Relaxed crystal structures

MnFe6Co (R-3m), relaxed in r2SCAN:
{"group": "R-3m", "cell": {"a": 4.071, "c": 20.032}, "sites": [["Mn", "3a", 0, 0, 0], ["Fe", "6c", 0, 0, 0.1279], ["Fe", "6c", 0, 0, 0.2528], ["Fe", "6c", 0, 0, 0.3791], ["Co", "3b", 0, 0, 0.5]]}

MnNi3Al4 (R-3m), relaxed in r2SCAN:
{"group": "R-3m", "cell": {"a": 4.111, "c": 20.227}, "sites": [["Mn", "3a", 0, 0, 0], ["Al", "6c", 0, 0, 0.1285], ["Ni", "6c", 0, 0, 0.254], ["Al", "6c", 0, 0, 0.3805], ["Ni", "3b", 0, 0, 0.5]]}

MnCo3Al4 (R-3m), relaxed in r2SCAN:
{"group": "R-3m", "cell": {"a": 4.081, "c": 20.114}, "sites": [["Mn", "3a", 0, 0, 0], ["Al", "6c", 0, 0, 0.1293], ["Co", "6c", 0, 0, 0.2541], ["Al", "6c", 0, 0, 0.3806], ["Co", "3b", 0, 0, 0.5]]}

MnCo2NiAl4 (R-3m), relaxed in r2SCAN:
{"group": "R-3m", "cell": {"a": 4.093, "c": 20.207}, "sites": [["Mn", "3a", 0, 0, 0], ["Al", "6c", 0, 0, 0.128], ["Co", "6c", 0, 0, 0.2516], ["Al", "6c", 0, 0, 0.3793], ["Ni", "3b", 0, 0, 0.5]]}

MnFeCo2Al4 (R-3m), relaxed in r2SCAN:
{"group": "R-3m", "cell": {"a": 4.079, "c": 20.059}, "sites": [["Mn", "3a", 0, 0, 0], ["Al", "6c", 0, 0, 0.1295], ["Co", "6c", 0, 0, 0.2535], ["Al", "6c", 0, 0, 0.3801], ["Fe", "3b", 0, 0, 0.5]]}

MnCoAl2 (R-3m), relaxed in r2SCAN:
{"group": "R-3m", "cell": {"a": 4.108, "c": 20.312}, "sites": [["Al", "3a", 0, 0, 0], ["Co", "6c", 0, 0, 0.1225], ["Al", "6c", 0, 0, 0.2431], ["Mn", "6c", 0, 0, 0.3715], ["Al", "3b", 0, 0, 0.5]]}

MnNiAl2 (R-3m), relaxed in r2SCAN:
{"group": "R-3m", "cell": {"a": 4.141, "c": 20.636}, "sites": [["Al", "3a", 0, 0, 0], ["Ni", "6c", 0, 0, 0.1225], ["Al", "6c", 0, 0, 0.2431], ["Mn", "6c", 0, 0, 0.3731], ["Al", "3b", 0, 0, 0.5]]}

MnNiGa2 (C2/m), relaxed in r2SCAN:
{"group": "C2/m", "cell": {"a": 7.935, "b": 3.87, "c": 7.72, "beta": 118.95}, "sites": [["Mn", "4i", 0.2542, 0, 0.3737], ["Ni", "4i", 0.2374, 0, 0.8713], ["Ga", "2a", 0, 0, 0], ["Ga", "2c", 0, 0, 0.5], ["Ga", "4i", 0.4977, 0, 0.2362]]}

MnFe2NiAl4 (R-3m), relaxed in r2SCAN:
{"group": "R-3m", "cell": {"a": 4.134, "c": 20.302}, "sites": [["Mn", "3a", 0, 0, 0], ["Al", "6c", 0, 0, 0.1281], ["Fe", "6c", 0, 0, 0.2529], ["Al", "6c", 0, 0, 0.379], ["Ni", "3b", 0, 0, 0.5]]}

Mn2FeNiAl4 (C2/m), relaxed in r2SCAN:
{"group": "C2/m", "cell": {"a": 7.897, "b": 3.883, "c": 7.853, "beta": 119.94}, "sites": [["Mn", "4i", 0.4982, 0, 0.7577], ["Fe", "2a", 0, 0, 0], ["Ni", "2c", 0, 0, 0.5], ["Al", "4i", 0.2439, 0, 0.8705], ["Al", "4i", 0.2564, 0, 0.3791]]}

Mn2FeCoAl4 (C2/m), relaxed in r2SCAN:
{"group": "C2/m", "cell": {"a": 7.816, "b": 3.883, "c": 7.79, "beta": 119.65}, "sites": [["Mn", "4i", 0.2627, 0, 0.758], ["Fe", "2a", 0, 0, 0], ["Co", "2d", 0, 0.5, 0.5], ["Al", "4i", 0.1213, 0, 0.3811], ["Al", "4i", 0.372, 0, 0.1314]]}

Mn2Co2GaAl3 (C2/m), relaxed in r2SCAN:
{"group": "C2/m", "cell": {"a": 7.376, "b": 4.046, "c": 7.406, "beta": 113.47}, "sites": [["Mn", "4i", 0.3778, 0, 0.1168], ["Co", "4i", 0.1202, 0, 0.3729], ["Ga", "2a", 0, 0, 0], ["Al", "2d", 0, 0.5, 0.5], ["Al", "4i", 0.2435, 0, 0.7262]]}

MnNiAl2 (P-3m1), relaxed in r2SCAN:
{"group": "P-3m1", "cell": {"a": 4.098, "c": 7.525}, "sites": [["Al", "2d", "1/3", "2/3", 0.093], ["Ni", "2d", "1/3", "2/3", 0.7705], ["Al", "2c", 0, 0, 0.2996], ["Mn", "2d", "1/3", "2/3", 0.4375]]}
